Relaxed structures from a DFT study of the reaction O-H* + SiMe3(NMe2) → O-SiMe3* + HNMe2 (first ligand exchange) on hydroxylated α-Al2O3(1-102), with 4.1 terminal OH and 4.1 bridging OH per nm²

They can include metastable forms and reference structures, such as a clean host or a free molecule. Learned potentials proposed many of the starting structures, and made any amorphous part.

A slab (Al60C3H28O100Si), relaxed in r2SCAN+rVV10 with the first 65 atoms held:
192
Lattice="10.7983 0 0 0.6738 11.2722 0 0 0 30" pbc="T T F"
H 9.309 0.597 6
H 5.128 2.852 6.002
H 0.938 5.106 6
H 7.551 7.364 6.001
H 3.372 9.616 6.002
O 9.184 0.006 6.743
O 5 2.26 6.744
O 0.815 4.515 6.743
O 7.428 6.771 6.744
O 3.245 9.024 6.744
H 6.199 1.309 7.363
H 2.016 3.564 7.362
H 8.631 5.818 7.363
H 4.444 8.073 7.362
H 11.059 10.328 7.363
O 6.59 0.655 8.027
O 2.406 2.909 8.026
O 9.019 5.164 8.027
O 4.834 7.418 8.027
O 0.65 9.673 8.026
O 1.939 0.255 8.116
O 8.552 2.51 8.116
O 4.368 4.764 8.116
O 10.981 7.018 8.116
O 6.796 9.273 8.116
Al 8.48 0.653 8.254
Al 4.296 2.907 8.255
Al 10.91 5.162 8.255
Al 6.725 7.416 8.255
Al 2.541 9.671 8.255
Al 1.013 1.689 8.575
Al 7.627 3.944 8.575
Al 3.443 6.198 8.575
Al 10.056 8.452 8.575
Al 5.872 10.707 8.576
O 10.252 0.896 9.113
O 4.387 1.123 9.067
O 6.068 3.15 9.114
O 0.202 3.378 9.067
O 1.883 5.405 9.114
O 6.816 5.633 9.067
O 8.497 7.659 9.114
O 2.631 7.887 9.067
O 4.312 9.914 9.114
O 9.245 10.141 9.067
Al 2.867 0.288 9.807
Al 9.481 2.543 9.807
Al 5.297 4.797 9.807
Al 1.112 7.052 9.807
Al 7.726 9.306 9.807
Al 6.195 1.466 9.877
Al 2.01 3.721 9.877
Al 8.624 5.976 9.878
Al 4.439 8.23 9.877
Al 11.053 10.484 9.877
O 7.992 1.322 10.22
O 1.82 1.793 10.235
O 3.807 3.576 10.22
O 8.433 4.047 10.235
O 10.421 5.831 10.22
O 4.249 6.301 10.235
O 6.236 8.085 10.22
O 10.862 8.556 10.235
O 2.051 10.34 10.22
O 6.678 10.811 10.236
O 10.096 2.154 11.538
O 5.911 4.408 11.538
O 1.727 6.663 11.537
O 8.34 8.917 11.538
O 4.155 11.172 11.538
O 5.492 1.721 11.558
O 1.308 3.976 11.557
O 7.921 6.231 11.558
O 3.737 8.485 11.558
O 10.35 10.739 11.558
Al 8.587 0.924 11.901
Al 1.106 2.06 11.93
Al 4.403 3.179 11.901
Al 7.719 4.314 11.93
Al 11.016 5.433 11.901
Al 3.536 6.569 11.93
Al 6.832 7.689 11.901
Al 10.148 8.823 11.93
Al 2.647 9.942 11.901
Al 5.964 11.077 11.931
O 7.097 0.094 12.631
O 1.232 0.348 12.612
O 2.913 2.348 12.631
O 7.845 2.602 12.611
O 9.526 4.603 12.629
O 3.661 4.857 12.612
O 5.343 6.858 12.63
O 10.274 7.111 12.61
O 1.157 9.112 12.629
O 6.09 9.366 12.612
Al 3.039 0.636 13.312
Al 6.355 1.771 13.342
Al 9.653 2.891 13.309
Al 2.171 4.026 13.342
Al 5.469 5.145 13.311
Al 8.784 6.281 13.341
Al 1.284 7.399 13.308
Al 4.6 8.535 13.341
Al 7.896 9.654 13.313
Al 11.214 10.789 13.34
O 4.847 0.542 13.707
O 9.45 0.974 13.683
O 0.663 2.797 13.705
O 5.265 3.229 13.685
O 7.276 5.051 13.705
O 1.081 5.482 13.682
O 3.093 7.306 13.704
O 7.695 7.738 13.686
O 9.705 9.561 13.706
O 3.51 9.993 13.685
O 2.323 0.904 15.009
O 6.951 1.377 15.022
O 8.938 3.159 15.002
O 2.767 3.629 15.024
O 4.755 5.413 15.005
O 9.38 5.884 15.021
O 0.57 7.664 14.998
O 5.197 8.142 15.023
O 7.185 9.923 15.009
O 1.011 10.395 15.02
Al 5.461 0.15 15.438
Al 8.748 1.231 15.36
Al 1.276 2.407 15.436
Al 4.564 3.485 15.364
Al 7.89 4.663 15.436
Al 0.378 5.74 15.362
Al 3.708 6.917 15.434
Al 6.994 7.994 15.368
Al 10.32 9.165 15.433
Al 2.804 10.247 15.363
O 4.689 1.801 16.13
O 0.509 4.055 16.129
O 7.12 6.308 16.13
O 2.935 8.565 16.128
O 9.551 10.822 16.135
O 10.556 1.577 16.175
O 6.371 3.827 16.178
O 2.19 6.082 16.168
O 8.8 8.336 16.177
O 4.61 10.593 16.181
Al 3.129 1.007 16.667
Al 9.748 3.263 16.659
Al 5.561 5.517 16.667
Al 1.377 7.766 16.66
Al 7.993 10.025 16.675
Al 6.456 2.044 16.986
Al 2.279 4.306 16.987
Al 8.895 6.551 16.991
Al 4.704 8.807 16.99
Al 11.305 11.047 16.993
O 6.39 0.188 17.125
O 2.206 2.443 17.132
O 8.821 4.693 17.125
O 4.635 6.951 17.124
O 11.25 9.196 17.111
O 8.348 2.045 17.21
O 4.169 4.297 17.216
O 10.785 6.547 17.208
O 6.596 8.805 17.218
O 2.401 11.066 17.231
H 8.725 1.371 17.848
H 4.554 3.645 17.881
H 0.394 5.895 17.872
H 6.984 8.151 17.882
H 2.796 10.399 17.881
O 9.892 0.341 18.506
O 5.764 2.685 18.504
O 1.583 4.977 18.49
O 8.186 7.195 18.499
O 3.997 9.451 18.501
H 5.627 2.082 19.236
H 1.394 4.39 19.225
H 3.849 8.854 19.236
H 8.07 6.614 19.25
H 1.105 2.338 19.478
H 10.333 3.104 19.82
Si 10.242 0.638 20.072
C 0.242 2.334 20.153
H 2.262 10.673 20.241
H 7.951 1.389 20.594
H 0.884 9.621 20.588
C 1.291 10.624 20.742
C 8.636 0.65 21.022
H 8.819 10.947 20.977
H 0.575 2.608 21.157
H 1.464 10.756 21.813
H 8.781 0.905 22.075

A slab (Al60C3H28O100Si), relaxed in r2SCAN+rVV10 with the first 65 atoms held:
192
Lattice="10.7983 0 0 0.6738 11.2722 0 0 0 30" pbc="T T F"
H 9.309 0.597 6
H 5.128 2.852 6.002
H 0.938 5.106 6
H 7.551 7.364 6.001
H 3.372 9.616 6.002
O 9.184 0.006 6.743
O 5 2.26 6.744
O 0.815 4.515 6.743
O 7.428 6.771 6.744
O 3.245 9.024 6.744
H 6.199 1.309 7.363
H 2.016 3.564 7.362
H 8.631 5.818 7.363
H 4.444 8.073 7.362
H 11.059 10.328 7.363
O 6.59 0.655 8.027
O 2.406 2.909 8.026
O 9.019 5.164 8.027
O 4.834 7.418 8.027
O 0.65 9.673 8.026
O 1.939 0.255 8.116
O 8.552 2.51 8.116
O 4.368 4.764 8.116
O 10.981 7.018 8.116
O 6.796 9.273 8.116
Al 8.48 0.653 8.254
Al 4.296 2.907 8.255
Al 10.91 5.162 8.255
Al 6.725 7.416 8.255
Al 2.541 9.671 8.255
Al 1.013 1.689 8.575
Al 7.627 3.944 8.575
Al 3.443 6.198 8.575
Al 10.056 8.452 8.575
Al 5.872 10.707 8.576
O 10.252 0.896 9.113
O 4.387 1.123 9.067
O 6.068 3.15 9.114
O 0.202 3.378 9.067
O 1.883 5.405 9.114
O 6.816 5.633 9.067
O 8.497 7.659 9.114
O 2.631 7.887 9.067
O 4.312 9.914 9.114
O 9.245 10.141 9.067
Al 2.867 0.288 9.807
Al 9.481 2.543 9.807
Al 5.297 4.797 9.807
Al 1.112 7.052 9.807
Al 7.726 9.306 9.807
Al 6.195 1.466 9.877
Al 2.01 3.721 9.877
Al 8.624 5.976 9.878
Al 4.439 8.23 9.877
Al 11.053 10.484 9.877
O 7.992 1.322 10.22
O 1.82 1.793 10.235
O 3.807 3.576 10.22
O 8.433 4.047 10.235
O 10.421 5.831 10.22
O 4.249 6.301 10.235
O 6.236 8.085 10.22
O 10.862 8.556 10.235
O 2.051 10.34 10.22
O 6.678 10.811 10.236
O 10.096 2.154 11.538
O 5.911 4.408 11.537
O 1.727 6.662 11.537
O 8.34 8.917 11.538
O 4.156 11.171 11.538
O 5.492 1.722 11.558
O 1.308 3.976 11.558
O 7.921 6.231 11.558
O 3.737 8.485 11.558
O 10.35 10.739 11.558
Al 8.587 0.924 11.901
Al 1.106 2.06 11.931
Al 4.403 3.179 11.901
Al 7.72 4.314 11.93
Al 11.016 5.433 11.901
Al 3.535 6.569 11.93
Al 6.832 7.689 11.901
Al 10.149 8.823 11.93
Al 2.647 9.942 11.901
Al 5.964 11.077 11.93
O 7.097 0.094 12.631
O 1.231 0.348 12.611
O 2.913 2.348 12.631
O 7.845 2.602 12.611
O 9.526 4.603 12.629
O 3.661 4.857 12.611
O 5.342 6.858 12.63
O 10.275 7.112 12.61
O 1.157 9.111 12.629
O 6.09 9.366 12.612
Al 3.039 0.635 13.311
Al 6.355 1.771 13.341
Al 9.653 2.892 13.311
Al 2.17 4.026 13.342
Al 5.469 5.145 13.31
Al 8.784 6.282 13.34
Al 1.283 7.399 13.31
Al 4.6 8.535 13.341
Al 7.898 9.654 13.313
Al 11.213 10.789 13.34
O 4.847 0.541 13.706
O 9.45 0.974 13.684
O 0.663 2.798 13.705
O 5.265 3.228 13.683
O 7.276 5.051 13.704
O 1.081 5.482 13.683
O 3.093 7.306 13.704
O 7.695 7.739 13.685
O 9.705 9.562 13.709
O 3.509 9.992 13.684
O 2.323 0.904 15.005
O 6.952 1.376 15.022
O 8.94 3.16 15.004
O 2.766 3.63 15.025
O 4.754 5.412 15.003
O 9.382 5.886 15.02
O 0.57 7.664 15.003
O 5.197 8.142 15.023
O 7.188 9.923 15.009
O 1.009 10.393 15.018
Al 5.462 0.148 15.436
Al 8.752 1.232 15.362
Al 1.274 2.406 15.436
Al 4.563 3.486 15.362
Al 7.891 4.662 15.434
Al 0.379 5.739 15.363
Al 3.706 6.915 15.434
Al 6.994 7.995 15.366
Al 10.323 9.168 15.438
Al 2.801 10.246 15.363
O 4.689 1.8 16.127
O 0.509 4.058 16.137
O 7.119 6.31 16.125
O 2.936 8.563 16.126
O 10.555 1.578 16.173
O 6.371 3.827 16.174
O 2.187 6.081 16.171
O 8.801 8.337 16.177
O 4.613 10.591 16.177
O 9.554 10.825 16.153
Al 3.131 1.003 16.663
Al 9.747 3.266 16.668
Al 5.562 5.517 16.664
Al 1.379 7.767 16.664
Al 7.992 10.024 16.677
Al 6.452 2.043 16.977
Al 2.28 4.3 16.987
Al 8.888 6.552 16.988
Al 4.705 8.805 16.985
Al 11.31 11.051 17.008
O 6.388 0.187 17.124
O 2.206 2.438 17.129
O 8.814 4.696 17.119
O 4.634 6.949 17.122
O 11.253 9.198 17.115
O 8.344 2.042 17.201
O 4.171 4.294 17.214
O 10.779 6.55 17.215
O 6.596 8.804 17.216
O 2.407 11.058 17.215
H 8.713 1.379 17.847
H 4.561 3.64 17.877
H 0.363 5.906 17.885
H 6.982 8.15 17.882
H 2.796 10.403 17.878
O 9.962 0.372 18.535
O 5.768 2.684 18.501
O 1.6 4.958 18.501
O 8.179 7.193 18.496
O 4 9.445 18.498
H 5.613 2.072 19.222
H 3.887 8.85 19.24
H 10.402 3.371 19.284
H 1.569 4.428 19.296
H 8.084 6.62 19.257
H 1.933 1.52 19.547
H 8.786 2.923 19.843
Si 10.372 0.974 19.995
C 9.854 2.781 20.032
H 2.489 11.158 20.211
C 1.418 0.901 20.288
H 10.08 3.24 20.999
H 8.377 0.083 21.161
C 9.458 0.035 21.322
H 1.667 1.28 21.283
H 10.417 10.252 21.308
H 9.666 0.427 22.32

A slab (Al60C3H28O100Si), relaxed in r2SCAN+rVV10 with the first 65 atoms held:
192
Lattice="10.7983 0 0 0.6738 11.2722 0 0 0 30" pbc="T T F"
H 9.309 0.597 6
H 5.128 2.852 6.002
H 0.938 5.106 6
H 7.551 7.364 6.001
H 3.372 9.616 6.002
O 9.184 0.006 6.743
O 5 2.26 6.744
O 0.815 4.515 6.743
O 7.428 6.771 6.744
O 3.245 9.024 6.744
H 6.199 1.309 7.363
H 2.016 3.564 7.362
H 8.631 5.818 7.363
H 4.444 8.073 7.362
H 11.059 10.328 7.363
O 6.59 0.655 8.027
O 2.406 2.909 8.026
O 9.019 5.164 8.027
O 4.834 7.418 8.027
O 0.65 9.673 8.026
O 1.938 0.255 8.116
O 8.552 2.51 8.116
O 4.368 4.764 8.116
O 10.981 7.018 8.116
O 6.796 9.273 8.116
Al 8.48 0.653 8.254
Al 4.296 2.907 8.255
Al 10.91 5.162 8.255
Al 6.725 7.416 8.255
Al 2.541 9.671 8.254
Al 1.013 1.689 8.575
Al 7.627 3.944 8.575
Al 3.443 6.198 8.575
Al 10.056 8.452 8.575
Al 5.872 10.707 8.576
O 10.252 0.896 9.113
O 4.387 1.123 9.067
O 6.068 3.15 9.114
O 0.202 3.378 9.067
O 1.883 5.405 9.114
O 6.816 5.632 9.067
O 8.497 7.659 9.114
O 2.631 7.887 9.067
O 4.312 9.914 9.114
O 9.245 10.141 9.067
Al 2.867 0.288 9.807
Al 9.481 2.543 9.807
Al 5.297 4.797 9.807
Al 1.112 7.052 9.807
Al 7.726 9.306 9.807
Al 6.195 1.466 9.877
Al 2.01 3.721 9.877
Al 8.624 5.976 9.878
Al 4.439 8.23 9.877
Al 11.053 10.484 9.877
O 7.992 1.322 10.22
O 1.82 1.793 10.235
O 3.807 3.576 10.22
O 8.433 4.047 10.235
O 10.421 5.831 10.22
O 4.249 6.301 10.235
O 6.236 8.085 10.22
O 10.862 8.556 10.235
O 2.051 10.34 10.22
O 6.678 10.811 10.236
O 10.096 2.153 11.537
O 5.911 4.408 11.537
O 1.726 6.664 11.537
O 8.34 8.918 11.539
O 4.156 11.171 11.538
O 5.492 1.721 11.558
O 1.308 3.977 11.557
O 7.921 6.232 11.558
O 3.737 8.485 11.558
O 10.35 10.738 11.558
Al 8.587 0.923 11.901
Al 1.107 2.059 11.93
Al 4.404 3.178 11.9
Al 7.719 4.314 11.93
Al 11.017 5.434 11.901
Al 3.535 6.57 11.93
Al 6.833 7.69 11.902
Al 10.148 8.824 11.931
Al 2.647 9.942 11.901
Al 5.965 11.077 11.931
O 7.097 0.092 12.632
O 1.232 0.347 12.611
O 2.914 2.348 12.629
O 7.845 2.601 12.609
O 9.527 4.604 12.629
O 3.661 4.857 12.61
O 5.342 6.858 12.631
O 10.274 7.112 12.611
O 1.157 9.112 12.632
O 6.091 9.366 12.615
Al 3.04 0.636 13.31
Al 6.355 1.771 13.34
Al 9.653 2.89 13.306
Al 2.171 4.027 13.338
Al 5.468 5.146 13.31
Al 8.784 6.282 13.341
Al 1.283 7.401 13.311
Al 4.6 8.535 13.343
Al 7.897 9.654 13.318
Al 11.214 10.788 13.343
O 4.848 0.541 13.706
O 9.449 0.972 13.681
O 0.664 2.798 13.701
O 5.266 3.229 13.683
O 7.276 5.05 13.702
O 1.081 5.484 13.683
O 3.092 7.306 13.705
O 7.696 7.739 13.688
O 9.705 9.561 13.711
O 3.51 9.992 13.684
O 2.326 0.904 15.003
O 6.952 1.376 15.021
O 8.937 3.158 14.996
O 2.767 3.631 15.02
O 4.753 5.412 15.004
O 9.381 5.886 15.022
O 0.567 7.668 15.005
O 5.196 8.141 15.024
O 7.19 9.919 15.019
O 1.01 10.397 15.026
Al 5.464 0.148 15.437
Al 8.747 1.227 15.359
Al 1.28 2.408 15.43
Al 4.562 3.485 15.362
Al 7.888 4.657 15.43
Al 0.379 5.741 15.362
Al 3.706 6.916 15.435
Al 6.993 7.996 15.369
Al 10.315 9.17 15.444
Al 2.808 10.248 15.365
O 4.689 1.803 16.127
O 0.509 4.057 16.124
O 7.117 6.306 16.118
O 2.934 8.564 16.129
O 9.548 10.821 16.147
O 10.558 1.577 16.159
O 6.37 3.826 16.174
O 2.186 6.082 16.175
O 8.799 8.334 16.194
O 4.615 10.59 16.176
Al 3.131 1.007 16.663
Al 9.75 3.261 16.65
Al 5.561 5.517 16.664
Al 1.375 7.77 16.664
Al 7.989 10.023 16.701
Al 6.457 2.045 16.981
Al 2.276 4.298 16.987
Al 8.888 6.539 16.981
Al 4.7 8.806 16.991
Al 11.326 11.068 16.982
O 6.381 0.192 17.123
O 2.206 2.442 17.123
O 8.82 4.685 17.115
O 4.634 6.949 17.124
O 11.251 9.204 17.124
O 8.354 2.044 17.204
O 4.167 4.297 17.214
O 10.779 6.55 17.216
O 6.59 8.8 17.225
O 2.414 11.062 17.215
H 8.758 1.395 17.852
H 4.555 3.645 17.878
H 0.369 5.897 17.88
H 6.96 8.14 17.888
H 2.804 10.406 17.88
O 9.987 0.425 18.506
O 5.77 2.688 18.502
O 1.573 4.944 18.498
O 8.158 7.123 18.499
O 3.995 9.46 18.498
H 8.89 9.238 19.104
H 5.631 2.09 19.236
H 1.458 4.36 19.248
H 8.045 6.505 19.221
H 3.845 8.88 19.245
H 7.91 10.71 19.412
C 8.726 10.083 19.787
H 0.99 9.099 19.892
Si 10.305 11.065 19.971
C 0.895 9.961 20.557
H 1.848 10.498 20.556
H 8.377 9.629 20.719
H 8.601 1.895 20.773
C 9.369 1.214 21.154
H 10.288 1.792 21.283
H 0.721 9.59 21.57
H 9.048 0.872 22.141

A slab (Al60C3H28O100Si), relaxed in r2SCAN+rVV10 with the first 65 atoms held:
192
Lattice="10.7983 0 0 0.6738 11.2722 0 0 0 30" pbc="T T F"
H 9.309 0.597 6
H 5.128 2.852 6.002
H 0.938 5.106 6
H 7.551 7.364 6.001
H 3.372 9.616 6.002
O 9.184 0.006 6.743
O 5 2.26 6.744
O 0.815 4.515 6.743
O 7.428 6.771 6.744
O 3.245 9.024 6.744
H 6.199 1.309 7.363
H 2.016 3.564 7.362
H 8.631 5.818 7.363
H 4.444 8.073 7.362
H 11.059 10.328 7.363
O 6.59 0.655 8.027
O 2.406 2.909 8.026
O 9.019 5.164 8.027
O 4.834 7.418 8.027
O 0.65 9.673 8.026
O 1.939 0.255 8.116
O 8.552 2.51 8.116
O 4.368 4.764 8.116
O 10.981 7.018 8.116
O 6.796 9.273 8.116
Al 8.48 0.653 8.254
Al 4.296 2.907 8.255
Al 10.91 5.162 8.255
Al 6.725 7.416 8.255
Al 2.541 9.671 8.255
Al 1.013 1.689 8.575
Al 7.627 3.944 8.575
Al 3.443 6.198 8.575
Al 10.056 8.452 8.575
Al 5.872 10.707 8.576
O 10.252 0.896 9.113
O 4.387 1.123 9.067
O 6.068 3.15 9.114
O 0.202 3.378 9.067
O 1.883 5.405 9.114
O 6.816 5.633 9.067
O 8.497 7.659 9.114
O 2.631 7.887 9.067
O 4.312 9.914 9.114
O 9.245 10.141 9.067
Al 2.867 0.288 9.807
Al 9.481 2.543 9.807
Al 5.297 4.797 9.807
Al 1.112 7.052 9.807
Al 7.726 9.306 9.807
Al 6.195 1.466 9.877
Al 2.01 3.721 9.877
Al 8.624 5.976 9.878
Al 4.439 8.23 9.877
Al 11.053 10.484 9.877
O 7.992 1.322 10.22
O 1.82 1.793 10.235
O 3.807 3.576 10.22
O 8.433 4.047 10.235
O 10.421 5.831 10.22
O 4.249 6.301 10.235
O 6.236 8.085 10.22
O 10.862 8.556 10.235
O 2.051 10.34 10.22
O 6.678 10.811 10.236
O 10.096 2.153 11.538
O 5.911 4.408 11.537
O 1.727 6.663 11.537
O 8.34 8.917 11.538
O 4.155 11.172 11.537
O 5.492 1.722 11.558
O 1.308 3.975 11.557
O 7.921 6.231 11.557
O 3.737 8.485 11.557
O 10.35 10.739 11.558
Al 8.587 0.925 11.901
Al 1.106 2.06 11.931
Al 4.403 3.179 11.901
Al 7.72 4.315 11.93
Al 11.017 5.433 11.901
Al 3.536 6.569 11.931
Al 6.832 7.688 11.901
Al 10.149 8.823 11.93
Al 2.647 9.942 11.901
Al 5.964 11.078 11.931
O 7.097 0.094 12.63
O 1.231 0.348 12.611
O 2.913 2.348 12.631
O 7.846 2.602 12.611
O 9.527 4.603 12.629
O 3.661 4.857 12.611
O 5.342 6.858 12.63
O 10.275 7.111 12.61
O 1.157 9.111 12.629
O 6.09 9.366 12.612
Al 3.038 0.635 13.312
Al 6.355 1.771 13.341
Al 9.653 2.891 13.311
Al 2.171 4.026 13.342
Al 5.469 5.145 13.31
Al 8.785 6.281 13.34
Al 1.284 7.399 13.31
Al 4.6 8.536 13.341
Al 7.898 9.654 13.312
Al 11.213 10.789 13.341
O 4.847 0.541 13.706
O 9.45 0.974 13.684
O 0.663 2.798 13.706
O 5.266 3.228 13.683
O 7.277 5.051 13.703
O 1.081 5.482 13.683
O 3.093 7.306 13.703
O 7.695 7.739 13.684
O 9.705 9.562 13.708
O 3.509 9.993 13.685
O 2.323 0.904 15.006
O 6.952 1.374 15.021
O 8.941 3.16 15.005
O 2.766 3.63 15.025
O 4.754 5.413 15.003
O 9.382 5.886 15.02
O 0.569 7.664 15.002
O 5.198 8.142 15.022
O 7.188 9.922 15.009
O 1.009 10.393 15.019
Al 5.462 0.148 15.435
Al 8.751 1.231 15.363
Al 1.274 2.407 15.438
Al 4.563 3.486 15.363
Al 7.891 4.661 15.434
Al 0.379 5.739 15.363
Al 3.707 6.916 15.434
Al 6.994 7.996 15.364
Al 10.323 9.168 15.438
Al 2.801 10.247 15.364
O 4.689 1.801 16.128
O 0.51 4.059 16.14
O 7.119 6.311 16.124
O 2.937 8.563 16.127
O 10.555 1.578 16.176
O 6.371 3.827 16.174
O 2.187 6.082 16.169
O 8.8 8.337 16.177
O 4.614 10.592 16.178
O 9.554 10.824 16.153
Al 3.131 1.004 16.663
Al 9.747 3.265 16.671
Al 5.563 5.518 16.663
Al 1.379 7.767 16.663
Al 7.991 10.023 16.678
Al 6.451 2.043 16.979
Al 2.282 4.302 16.988
Al 8.887 6.552 16.987
Al 4.706 8.806 16.987
Al 11.31 11.05 17.008
O 6.388 0.187 17.125
O 2.207 2.439 17.131
O 8.812 4.696 17.118
O 4.635 6.949 17.122
O 11.253 9.197 17.114
O 8.343 2.04 17.202
O 4.172 4.295 17.213
O 10.779 6.55 17.213
O 6.596 8.805 17.218
O 2.407 11.058 17.216
H 8.711 1.375 17.845
H 4.562 3.642 17.877
H 0.365 5.908 17.885
H 6.983 8.149 17.883
H 2.798 10.403 17.879
O 9.957 0.365 18.536
O 5.768 2.684 18.503
O 1.609 4.968 18.5
O 8.178 7.192 18.496
O 3.999 9.448 18.499
H 5.61 2.072 19.224
H 10.471 3.355 19.184
H 3.882 8.854 19.241
H 1.578 4.442 19.298
H 8.081 6.615 19.253
H 1.954 1.466 19.556
H 8.847 2.986 19.783
Si 10.373 0.992 19.983
C 9.911 2.815 19.962
H 2.455 11.117 20.241
C 1.412 0.872 20.298
H 10.169 3.308 20.904
H 8.339 0.214 21.16
C 9.416 0.12 21.325
H 1.662 1.258 21.291
H 10.328 10.326 21.333
H 9.639 0.523 22.315

A slab (Al60C5H35NO100Si), relaxed in r2SCAN+rVV10 with the first 65 atoms held:
202
Lattice="10.7983 0 0 0.6738 11.2722 0 0 0 30" pbc="T T F"
H 9.309 0.597 6
H 5.128 2.852 6.002
H 0.938 5.106 6
H 7.551 7.364 6.001
H 3.372 9.616 6.002
O 9.184 0.006 6.743
O 5 2.26 6.744
O 0.815 4.515 6.743
O 7.428 6.771 6.744
O 3.245 9.024 6.744
H 6.199 1.309 7.363
H 2.016 3.564 7.362
H 8.631 5.818 7.363
H 4.444 8.073 7.362
H 11.059 10.328 7.363
O 6.59 0.655 8.027
O 2.406 2.909 8.026
O 9.019 5.164 8.027
O 4.834 7.418 8.027
O 0.65 9.673 8.026
O 1.939 0.255 8.116
O 8.552 2.51 8.116
O 4.368 4.764 8.116
O 10.981 7.018 8.116
O 6.796 9.273 8.116
Al 8.48 0.653 8.254
Al 4.296 2.907 8.255
Al 10.91 5.162 8.255
Al 6.725 7.416 8.255
Al 2.541 9.671 8.255
Al 1.013 1.689 8.575
Al 7.627 3.944 8.575
Al 3.443 6.198 8.575
Al 10.056 8.452 8.575
Al 5.872 10.707 8.576
O 10.252 0.896 9.113
O 4.387 1.123 9.067
O 6.068 3.15 9.114
O 0.202 3.378 9.067
O 1.883 5.405 9.114
O 6.816 5.633 9.067
O 8.497 7.659 9.114
O 2.631 7.887 9.067
O 4.312 9.914 9.114
O 9.245 10.141 9.067
Al 2.867 0.288 9.807
Al 9.481 2.543 9.807
Al 5.297 4.797 9.807
Al 1.112 7.052 9.807
Al 7.726 9.306 9.807
Al 6.195 1.466 9.877
Al 2.01 3.721 9.877
Al 8.624 5.976 9.878
Al 4.439 8.23 9.877
Al 11.053 10.484 9.877
O 7.992 1.322 10.22
O 1.82 1.793 10.235
O 3.807 3.576 10.22
O 8.433 4.047 10.235
O 10.421 5.831 10.22
O 4.249 6.301 10.235
O 6.236 8.085 10.22
O 10.862 8.556 10.235
O 2.051 10.34 10.22
O 6.678 10.811 10.236
O 10.097 2.152 11.539
O 5.91 4.409 11.537
O 1.725 6.663 11.539
O 8.341 8.917 11.538
O 4.154 11.171 11.537
O 5.491 1.721 11.556
O 1.309 3.977 11.557
O 7.922 6.232 11.557
O 3.735 8.484 11.557
O 10.351 10.739 11.561
Al 8.587 0.926 11.905
Al 1.107 2.061 11.931
Al 4.404 3.179 11.9
Al 7.72 4.313 11.93
Al 11.016 5.431 11.9
Al 3.534 6.567 11.929
Al 6.833 7.688 11.9
Al 10.15 8.824 11.93
Al 2.645 9.943 11.901
Al 5.964 11.077 11.93
O 7.096 0.091 12.626
O 1.232 0.348 12.616
O 2.915 2.349 12.63
O 7.844 2.601 12.604
O 9.527 4.604 12.626
O 3.66 4.857 12.611
O 5.342 6.858 12.631
O 10.276 7.112 12.612
O 1.157 9.114 12.637
O 6.091 9.364 12.611
Al 3.043 0.639 13.308
Al 6.356 1.771 13.337
Al 9.655 2.887 13.311
Al 2.173 4.024 13.343
Al 5.467 5.143 13.31
Al 8.785 6.279 13.338
Al 1.281 7.397 13.311
Al 4.601 8.532 13.336
Al 7.896 9.657 13.311
Al 11.208 10.797 13.347
O 4.846 0.54 13.704
O 9.444 0.974 13.697
O 0.669 2.799 13.701
O 5.265 3.229 13.683
O 7.276 5.055 13.7
O 1.081 5.481 13.688
O 3.09 7.305 13.705
O 7.697 7.74 13.684
O 9.706 9.558 13.711
O 3.515 9.99 13.68
O 2.332 0.901 15.006
O 6.946 1.367 15.008
O 8.952 3.182 14.977
O 2.768 3.629 15.03
O 4.748 5.414 15.001
O 9.38 5.897 15.024
O 0.567 7.666 15.007
O 5.192 8.142 15.023
O 7.185 9.919 15.01
O 1.024 10.39 15.034
Al 5.471 0.173 15.444
Al 8.731 1.251 15.407
Al 1.275 2.411 15.435
Al 4.574 3.473 15.371
Al 7.889 4.655 15.427
Al 0.374 5.722 15.366
Al 3.704 6.91 15.432
Al 6.988 7.995 15.357
Al 10.304 9.149 15.433
Al 2.836 10.245 15.355
O 10.585 1.554 16.147
O 4.695 1.799 16.135
O 0.494 4.045 16.145
O 7.115 6.316 16.118
O 2.936 8.563 16.128
O 9.562 10.802 16.136
O 6.368 3.838 16.166
O 2.184 6.08 16.179
O 8.798 8.332 16.194
O 4.619 10.587 16.18
Al 3.141 1.014 16.661
Al 9.7 3.237 16.673
Al 5.561 5.514 16.654
Al 1.378 7.765 16.658
Al 7.99 10.028 16.665
Al 11.36 11.048 16.873
Al 6.558 2.055 17.008
Al 2.277 4.293 16.988
Al 8.886 6.54 16.968
Al 4.705 8.804 16.979
O 6.393 0.185 17.129
O 2.209 2.438 17.136
O 8.811 4.703 17.119
O 4.635 6.947 17.124
O 11.256 9.203 17.135
O 8.382 2.035 17.155
O 4.171 4.295 17.216
O 10.781 6.555 17.221
O 6.593 8.801 17.22
O 2.419 11.06 17.221
H 4.57 3.639 17.87
H 0.364 5.896 17.879
H 6.958 8.127 17.865
H 2.8 10.396 17.875
H 9.246 1.056 18.146
O 9.999 0.457 18.462
O 5.799 2.701 18.505
O 1.591 4.942 18.512
O 8.185 7.123 18.513
O 4.01 9.429 18.511
H 8.597 9.262 19.125
H 5.632 2.086 19.219
H 1.449 4.322 19.228
H 7.995 6.434 19.153
H 3.843 8.78 19.195
H 10.342 11.151 19.263
H 7.896 10.851 19.577
H 10.724 8.671 19.699
C 8.444 9.98 19.94
H 8.066 2.002 20.238
N 9.755 10.367 20.468
C 10.609 9.187 20.656
H 7.823 9.452 20.676
H 0.384 1.314 20.884
H 0.798 9.491 21.007
H 6.87 1.312 21.339
C 7.907 1.648 21.26
H 10.18 8.482 21.379
Si 9.101 0.308 21.758
C 10.842 0.966 21.862
H 8.016 2.51 21.923
H 0.755 0.218 22.22
H 10.884 1.81 22.555
H 8.262 10.375 23.321
C 9.26 10.815 23.384
H 9.953 10.03 23.697
H 8.563 0.295 24.176
